Relaxed structures from a DFT study of F on O's site in amorphous InGaZnO4 (cooled at 270 K/ps)

They can include metastable forms and reference structures, such as a clean host or a free molecule. Learned potentials proposed many of the starting structures, and made any amorphous part.

A periodic cell (FGa24In24O95Zn24, charge -1), relaxed in r2SCAN:
168
Lattice="12.9055 0 0 0 12.9055 0 0 0 12.9055" pbc="T T T"
O 0.659 1.1 0.07
Zn 11.034 11.332 0.106
In 10.103 7.794 0.202
O 4.491 4.499 0.407
Ga 4.268 2.705 0.655
Zn 1.479 11.35 0.752
O 6.031 12.004 0.765
In 0.148 6.897 0.904
O 3.16 10.262 0.858
O 12.63 10.732 0.887
O 10.603 5.736 1.034
In 3.401 6.184 0.981
O 8.419 8.707 1.237
O 9.223 11.376 1.155
O 7.896 3.96 1.255
In 9.355 0.588 1.43
O 10.48 2.463 1.595
Ga 1.427 1.332 1.705
Zn 9.688 4.253 1.802
O 1.925 7.72 1.829
O 11.487 8.075 1.834
O 2.915 2.424 2.033
O 4.601 7.715 1.968
In 6.48 8.656 2.011
O 5.501 2.343 2.098
Ga 3.18 9.021 2.167
O 1.966 12.58 2.216
O 0.384 2.607 2.546
Zn 12.161 9.779 2.468
Ga 6.867 3.443 2.615
O 0.182 5.778 2.724
Zn 9.025 10.16 2.673
Zn 6.415 12.095 2.681
O 11.05 0.066 2.86
O 3.247 5.307 2.897
O 7.999 0.276 3.043
Zn 11.077 6.425 3.019
In 1.523 4.213 3.169
O 7.096 10.258 3.272
In 11.53 1.999 3.382
O 6.518 5.069 3.472
In 4.185 1.7 3.576
O 9.493 5.296 3.595
O 0.724 9.543 3.709
O 3.612 9.914 3.704
In 4.815 6.253 3.804
O 6.428 7.583 3.942
O 10.605 10.243 3.859
O 4.851 12.642 3.907
In 2.762 11.84 3.953
Ga 7.948 6.301 4.144
In 1.119 7.4 4.051
O 7.353 2.707 4.288
Ga 11.023 11.978 4.374
O 8.804 7.95 4.483
O 9.873 2.194 4.632
Ga 8.295 1.075 4.663
O 11.828 7.399 4.651
O 2.353 0.745 4.981
O 12.821 11.991 4.986
O 4.386 2.87 5.225
O 1.611 4.168 5.231
O 12.58 1.939 5.323
F 4.005 7.783 5.263
In 7.128 9.171 5.277
In 9.596 4.088 5.429
O 11.647 4.625 5.436
Ga 0.516 10.257 5.376
In 10.377 8.785 5.56
Ga 3.712 9.617 5.639
O 9.825 12.717 5.605
In 6.265 3.817 5.67
Zn 5.623 12.218 5.724
O 7.906 5.317 5.829
O 4.892 5.436 5.794
O 5.402 10.301 5.886
O 2.264 10.749 5.857
O 7.217 0.388 6.064
Ga 0.656 0.467 6.073
Ga 0.11 3.576 6.085
Ga 11.88 6.319 6.137
Zn 3.205 4.463 6.245
Zn 3.424 1.665 6.436
O 8.739 9.906 6.441
Zn 10.801 1.468 6.527
O 12.172 9.58 6.524
O 10.326 6.921 6.931
O 9.882 3.008 7.213
In 4.899 7.005 7.199
O 6.76 7.82 7.194
O 12.126 0.351 7.347
O 0.374 6.167 7.301
In 8.973 11.778 7.277
O 4.731 0.321 7.361
Zn 8.351 6.322 7.419
O 6.506 2.894 7.47
O 1.827 0.725 7.602
O 3.508 8.666 7.599
O 2.878 3.091 7.704
Ga 6.498 1.077 7.883
O 0.037 3.408 7.907
O 3.331 5.917 7.916
Zn 1.907 7.274 7.941
Zn 11.997 10.23 8.299
O 7.487 12.487 8.512
Ga 3.283 12.86 8.502
Ga 1.395 2.341 8.709
O 5.998 10.106 8.758
O 10.369 11.329 8.785
O 8.243 4.872 8.92
Ga 0.217 5.161 8.93
Zn 10.588 7.015 8.909
Ga 4.227 9.82 8.903
O 2.966 11.142 8.939
O 8.662 7.435 9.035
Ga 7.214 8.635 8.965
Zn 3.323 4.423 9.09
In 9.948 3.443 9.219
Zn 6.707 3.651 9.318
In 11.867 0.116 9.376
O 11.379 8.682 9.4
O 11.338 5.245 9.542
O 10.223 1.343 9.648
O 6.381 1.679 9.731
O 1.114 6.79 9.689
O 0.016 11.235 9.692
O 3.257 1.109 9.939
O 1.519 4.077 9.86
Ga 6.926 11.449 9.93
O 0.618 1.354 10.133
O 4.732 3.82 10.142
Zn 9.971 9.885 10.118
O 6.331 7.385 10.155
O 7.991 9.848 10.229
Ga 7.947 6.136 10.386
Ga 4.758 1.977 10.565
Zn 12.676 8.09 10.639
In 1.73 10.617 10.605
O 4.04 9.41 10.728
O 5.481 12.112 10.956
Zn 9.295 0.793 11.23
O 6.984 4.739 11.229
Zn 2.292 7.194 11.213
O 9.62 3.532 11.286
Ga 5.277 8.198 11.432
O 7.989 12.139 11.419
Ga 1.878 0.933 11.489
O 1.315 8.854 11.491
Zn 5.164 5.048 11.624
O 9.247 6.584 11.59
In 10.851 5.139 11.839
In 1.347 3.906 11.935
O 4.133 6.814 11.878
O 2.419 12.077 11.937
O 11.947 7.021 12.058
O 10.15 9.732 12.061
O 2.807 2.485 12.162
Ga 6.586 0.307 12.327
O 5.246 1.669 12.317
Zn 7.964 3.406 12.328
O 12.302 3.696 12.3
In 4.527 11.027 12.448
O 10.714 0.317 12.54
In 8.126 10.309 12.555
O 8.046 1.438 12.734
O 1.683 5.818 12.689
O 6.063 9.299 12.73
Zn 11.725 1.954 12.869

A periodic cell (FGa24In24O95Zn24, charge -1), relaxed in HSE06:
168
Lattice="12.9055 0 0 0 12.9055 0 0 0 12.9055" pbc="T T T"
O 0.667 1.108 0.095
Zn 11.025 11.332 0.113
In 10.111 7.788 0.201
O 4.471 4.502 0.392
Ga 4.265 2.708 0.639
O 3.164 10.272 0.847
Zn 1.474 11.364 0.754
O 5.992 12.025 0.766
In 0.159 6.904 0.919
O 12.624 10.732 0.884
O 10.607 5.737 1.028
In 3.4 6.188 0.977
O 9.202 11.382 1.146
O 8.421 8.697 1.229
O 7.924 3.954 1.259
In 9.358 0.591 1.436
O 10.498 2.457 1.62
Ga 1.436 1.338 1.726
Zn 9.708 4.255 1.816
O 1.944 7.721 1.797
O 11.486 8.072 1.823
O 2.952 2.375 2.028
O 4.609 7.72 1.965
In 6.493 8.64 2.006
O 5.521 2.37 2.07
Ga 3.184 9.024 2.148
O 1.924 12.573 2.242
Zn 12.16 9.775 2.465
O 0.409 2.614 2.587
Ga 6.882 3.455 2.606
O 0.186 5.794 2.723
Zn 9.015 10.167 2.66
Zn 6.417 12.087 2.67
O 11.03 0.071 2.889
O 3.261 5.287 2.879
O 8.001 0.276 3.042
Zn 11.085 6.435 3.023
In 1.51 4.25 3.19
O 7.087 10.242 3.258
In 11.539 1.989 3.396
O 6.528 5.076 3.459
In 4.248 1.716 3.551
O 9.503 5.295 3.608
O 0.703 9.537 3.714
O 3.588 9.934 3.683
In 4.822 6.242 3.784
O 6.434 7.572 3.926
O 10.583 10.248 3.861
O 4.837 12.655 3.906
In 2.754 11.857 3.955
In 1.135 7.414 4.101
Ga 7.952 6.285 4.153
O 7.323 2.699 4.276
Ga 11.003 11.974 4.394
O 8.787 7.933 4.513
O 9.861 2.205 4.633
Ga 8.285 1.083 4.659
O 11.812 7.402 4.664
O 2.316 0.716 5.011
O 12.791 11.984 5.011
O 4.388 2.854 5.212
O 1.606 4.157 5.235
F 4.046 7.8 5.249
O 12.566 1.942 5.33
In 7.124 9.159 5.264
In 9.612 4.091 5.443
Ga 0.502 10.255 5.372
O 11.649 4.632 5.451
In 10.368 8.782 5.551
Ga 3.709 9.622 5.601
O 9.813 12.722 5.625
In 6.261 3.808 5.665
Zn 5.613 12.216 5.725
O 7.912 5.291 5.827
O 4.897 5.432 5.768
O 2.257 10.73 5.842
O 5.401 10.291 5.858
O 7.204 0.394 6.054
Ga 0.645 0.464 6.079
Ga 0.106 3.576 6.09
Ga 11.876 6.327 6.145
Zn 3.206 4.459 6.24
Zn 3.406 1.653 6.418
O 8.728 9.914 6.406
Zn 10.79 1.472 6.525
O 12.152 9.584 6.516
O 10.32 6.918 6.937
O 9.902 3.026 7.23
In 4.889 7.005 7.169
O 6.745 7.798 7.209
O 0.361 6.171 7.312
In 8.959 11.759 7.275
O 4.721 0.321 7.357
O 12.123 0.369 7.352
Zn 8.344 6.314 7.422
O 6.507 2.89 7.454
O 1.819 0.719 7.619
O 3.516 8.65 7.613
O 2.878 3.077 7.695
Ga 6.49 1.073 7.869
O 0.053 3.412 7.907
O 3.35 5.9 7.894
Zn 1.918 7.253 7.933
Zn 11.967 10.229 8.296
O 7.472 12.472 8.495
Ga 3.281 12.866 8.507
Ga 1.398 2.336 8.708
O 5.995 10.087 8.761
O 10.347 11.327 8.776
O 8.249 4.866 8.93
Ga 0.222 5.16 8.932
Zn 10.581 7.016 8.911
Ga 4.225 9.807 8.915
O 2.98 11.144 8.95
O 8.653 7.429 9.042
Ga 7.201 8.617 8.984
Zn 3.326 4.405 9.075
In 9.961 3.448 9.231
Zn 6.708 3.649 9.305
In 11.869 0.133 9.364
O 11.38 8.68 9.409
O 11.35 5.244 9.548
O 10.241 1.35 9.674
O 6.377 1.678 9.708
O 1.133 6.779 9.689
O 12.903 11.257 9.671
O 3.265 1.111 9.943
O 1.524 4.075 9.856
Ga 6.921 11.443 9.927
O 0.623 1.354 10.135
O 4.741 3.823 10.134
Zn 9.963 9.877 10.118
O 6.35 7.38 10.192
O 7.982 9.846 10.231
Ga 7.962 6.126 10.399
Ga 4.766 1.979 10.551
Zn 12.686 8.072 10.635
In 1.705 10.663 10.582
O 4.072 9.412 10.74
O 5.483 12.101 10.962
Zn 9.299 0.771 11.244
O 6.993 4.74 11.238
Zn 2.301 7.221 11.22
O 9.635 3.556 11.283
O 1.329 8.889 11.427
O 7.976 12.128 11.423
Ga 1.871 0.95 11.5
Ga 5.292 8.202 11.45
Zn 5.171 5.051 11.621
O 9.274 6.585 11.584
In 10.87 5.145 11.848
In 1.352 3.931 11.923
O 4.142 6.825 11.89
O 2.394 12.088 11.926
O 11.966 7.024 12.075
O 10.14 9.726 12.065
O 2.788 2.5 12.164
Ga 6.578 0.304 12.332
O 5.242 1.673 12.301
Zn 7.981 3.405 12.331
O 12.319 3.705 12.298
In 4.528 11.02 12.443
In 8.132 10.301 12.547
O 10.709 0.325 12.567
O 8.043 1.427 12.737
O 1.687 5.826 12.688
O 6.08 9.304 12.745
Zn 11.74 1.962 12.89
